Relaxed structures: Fm-3m VN(100) on F-43m ScPtSb(100)

5 cells of VN(100) on 2 of ScPtSb(100), with [031] along [001]; the film is strained by −2.2% and −2.2% in the plane and +1.5% along its normal. The learned potential PET-MAD placed the film on the substrate, for up to three pairs of terminations. DFT then relaxed up to 6 Å on each side of the interface, with the rest of the substrate held and the rest of the film rigid, and the same atoms of each slab alone.

The interface (30 N, 14 Pt, 14 Sb, 14 Sc and 30 V atoms), relaxed in r2SCAN+rVV10:
102
Lattice="4.482 4.482 0 -4.482 4.482 0 0 0 48" pbc="T T F"
Pt -2.237 4.48 7.085
Sb 2.245 2.415 8.077
Sb 2.243 6.547 8.082
Sc 0.034 4.483 8.265
Sc 4.453 4.484 8.263
Pt 0.003 2.242 9.784
Pt 0.002 6.724 9.784
Sc -2.237 2.239 11.343
Sc 2.244 2.247 11.344
Sb -4.476 4.483 11.366
Sb -0.001 4.483 11.366
Pt -2.241 4.482 12.931
Pt 2.241 4.482 12.931
Sc 0 0 14.515
Sb -2.241 2.241 14.515
Sb 2.241 2.241 14.515
Sc 0 4.482 14.515
Pt 0 2.241 16.1
Pt 0 6.723 16.1
Sb 0 0 17.685
Sc -2.241 2.241 17.685
Sc 2.241 2.241 17.685
Sb 0 4.482 17.685
Pt -2.241 4.482 19.269
Pt 2.241 4.482 19.269
Sc 0 0 20.854
Sb -2.241 2.241 20.854
Sb 2.241 2.241 20.854
Sc 0 4.482 20.854
Pt 0 2.241 22.439
Pt 0 6.723 22.439
Sc -2.236 2.242 24.012
Sc 2.236 2.241 24.012
Sb -4.479 4.48 24.03
Sb -0.002 4.485 24.028
Pt -2.24 4.482 25.591
Pt 2.242 4.484 25.587
Sb -2.205 6.715 27.141
Sb 2.212 6.733 27.144
Sc 0.037 4.618 27.252
Sc -0.036 8.826 27.263
Pt 0.005 2.244 28.5
N 3.659 4.053 30.19
N 0.869 4.915 30.186
N -2.634 3.121 30.32
N -1.799 5.862 30.322
V 1.897 3.194 30.518
V 2.629 5.779 30.521
V 0.036 6.723 30.538
N 0.021 2.248 30.551
V -0.906 4.132 30.555
V -3.541 4.854 30.561
V 3.602 4.058 32.339
V 0.914 4.936 32.334
V -2.654 3.157 32.379
V -1.791 5.822 32.382
V 0.038 2.236 32.516
N 1.827 3.152 32.503
N -0.863 4.043 32.521
N -3.573 4.923 32.531
N 2.7 5.838 32.506
N 0.016 6.733 32.5
N 3.646 4.046 34.527
N 0.884 4.93 34.525
N 0.022 2.249 34.59
N -2.654 3.106 34.553
N -1.778 5.874 34.55
V 1.845 3.217 34.732
V -0.934 4.069 34.737
V -3.495 4.909 34.734
V 2.686 5.758 34.734
V 0.031 6.727 34.724
V 0.019 2.251 36.68
V -2.67 3.147 36.68
N 1.812 3.147 36.68
N -0.877 4.044 36.68
V 3.605 4.044 36.68
N -3.566 4.94 36.68
V 0.916 4.94 36.68
V -1.773 5.836 36.68
N 2.709 5.836 36.68
N 0.019 6.733 36.68
N 0.022 2.248 38.73
N -2.667 3.144 38.73
N 3.608 4.041 38.73
N 0.918 4.937 38.73
N -1.771 5.834 38.73
V 1.814 3.145 38.877
V -0.876 4.042 38.877
V -3.565 4.938 38.877
V 2.71 5.834 38.877
V 0.021 6.731 38.877
V 0.018 2.249 40.68
V -2.671 3.146 40.68
V 3.604 4.042 40.68
V 0.915 4.938 40.68
V -1.775 5.835 40.68
N 1.815 3.146 40.955
N -0.874 4.043 40.955
N -3.563 4.939 40.955
N 2.711 5.835 40.955
N 0.022 6.732 40.955

The strained slab of Fm-3m VN(100) alone (30 N and 30 V atoms), relaxed in r2SCAN+rVV10:
60
Lattice="4.482 4.482 0 -4.482 4.482 0 0 0 24" pbc="T T F"
N -2.41 3.042 6.578
N 3.82 3.932 6.642
N 1.103 4.841 6.577
N 0.239 2.108 6.661
N -1.551 5.758 6.686
V 1.992 3.085 6.93
V -0.645 3.932 6.906
V -3.322 4.782 6.93
V 2.886 5.707 6.907
V 0.291 6.657 6.912
V 0.284 2.213 8.722
V -2.498 3.082 8.714
V 3.843 3.936 8.741
V 1.165 4.783 8.714
V -1.607 5.677 8.725
N 2.933 5.764 8.842
N 2.083 3.031 8.902
N -0.668 3.939 8.867
N -3.391 4.857 8.905
N 0.229 6.585 8.851
N 0.216 2.158 10.906
N -2.465 3.058 10.89
N 3.829 3.939 10.915
N 1.137 4.813 10.886
N -1.542 5.733 10.91
V 2.043 3.013 11.095
V -0.677 3.946 11.092
V -3.355 4.888 11.098
V 2.898 5.733 11.085
V 0.268 6.604 11.086
V 0.231 2.147 13.04
V -2.458 3.044 13.04
N 2.024 3.044 13.04
N -0.666 3.94 13.04
V 3.817 3.94 13.04
N -3.355 4.836 13.04
V 1.127 4.836 13.04
V -1.562 5.733 13.04
N 2.92 5.733 13.04
N 0.231 6.629 13.04
N 0.234 2.144 15.09
N -2.455 3.041 15.09
N 3.819 3.937 15.09
N 1.13 4.834 15.09
N -1.559 5.73 15.09
V 2.025 3.042 15.236
V -0.664 3.938 15.236
V -3.353 4.834 15.236
V 2.921 5.731 15.236
V 0.232 6.627 15.236
V 0.23 2.146 17.039
V -2.459 3.042 17.039
V 3.815 3.938 17.039
V 1.126 4.835 17.039
V -1.563 5.731 17.039
N 2.026 3.043 17.314
N -0.663 3.939 17.314
N -3.352 4.835 17.314
N 2.923 5.732 17.314
N 0.234 6.628 17.314
